Relaxed structures: In0.5Al0.375Ga0.125As/GaAs0.0625Sb0.9375 on InP(001)

Each layer is strained to the substrate's lattice, and an alloy is one quasirandom cell.

A superlattice of the two layers (Al7As26Ga27In14Sb22), relaxed in r2SCAN:
96
Lattice="8.3226 0 0 0 8.3226 0 0 0 36.3264" pbc="T T T"
In 0.005 4.179 0.701
Ga 4.155 4.183 0.653
In 4.187 8.306 0.757
In 8.293 8.302 0.753
As 2.2 4.164 2.124
As 6.123 4.256 2.158
As 2.077 0.003 2.27
As 6.242 8.228 2.357
In 6.2 2.137 3.735
Al 6.201 6.188 3.706
In 2.127 2.128 3.758
In 2.124 6.2 3.756
As 8.206 6.121 5.128
As 8.318 2.191 5.255
As 4.287 6.232 5.255
As 4.17 2.081 5.382
Ga 8.28 4.196 6.643
In 8.28 8.282 6.643
Al 4.191 4.191 6.651
Al 4.198 8.285 6.654
As 2.078 4.272 7.941
As 2.187 8.213 8.05
As 6.234 4.164 8.054
As 6.126 0 8.167
Al 2.112 6.203 9.448
Al 6.214 6.208 9.45
In 2.118 2.119 9.457
Al 6.212 2.118 9.458
As 8.32 6.232 10.72
As 8.213 2.085 10.84
As 4.169 6.122 10.842
As 4.282 2.197 10.963
In 4.201 8.284 12.344
In 8.278 8.279 12.34
Ga 4.212 4.202 12.391
In 8.273 4.2 12.365
As 2.076 0 13.829
As 2.173 4.169 13.752
As 6.151 4.278 13.931
As 6.241 8.201 13.969
In 2.1 2.106 15.343
In 6.225 2.075 15.387
In 2.096 6.223 15.356
Al 6.224 6.246 15.427
As 8.252 6.244 16.848
As 0.021 2.08 16.921
As 4.23 6.26 16.882
As 4.141 2.064 16.958
Ga 4.169 4.179 18.229
Ga 8.313 4.179 18.217
Ga 0.066 8.31 18.269
Ga 4.092 8.306 18.305
As 2.071 8.303 19.736
Sb 2.077 4.179 19.765
Sb 6.244 4.161 19.794
Sb 6.249 8.322 19.792
Ga 2.077 1.978 21.207
Ga 2.077 6.345 21.24
Ga 6.244 2.078 21.342
Ga 6.245 6.243 21.342
Sb 4.129 2.06 22.846
Sb 0.032 2.061 22.85
Sb 0.024 6.261 22.862
Sb 4.137 6.262 22.857
Ga 0.003 0.002 24.439
Ga 4.158 0.002 24.438
Ga 0.022 4.158 24.408
Ga 4.141 4.159 24.407
Sb 2.08 0 25.999
Sb 6.243 0.002 25.992
Sb 2.08 4.161 25.998
Sb 6.245 4.16 25.985
Ga 2.078 2.08 27.556
Ga 6.246 2.068 27.57
Ga 2.078 6.243 27.558
Ga 6.246 6.256 27.572
Sb 0.015 2.054 29.139
Sb 4.148 2.061 29.122
Sb 0.016 6.27 29.145
Sb 4.147 6.262 29.128
Ga 4.16 4.158 30.648
Ga 4.068 0.004 30.736
Ga 0.004 4.158 30.659
Ga 0.093 0.005 30.779
As 2.104 0.011 32.233
Sb 6.22 0.003 32.234
Sb 2.087 4.152 32.211
Sb 6.239 4.158 32.206
Ga 2.107 1.997 33.724
Ga 2.104 6.328 33.678
Ga 6.224 2.091 33.785
Ga 6.221 6.232 33.775
Sb 0.026 6.266 35.238
Sb 0.011 2.056 35.277
Sb 4.138 6.198 35.32
Sb 4.16 2.131 35.36
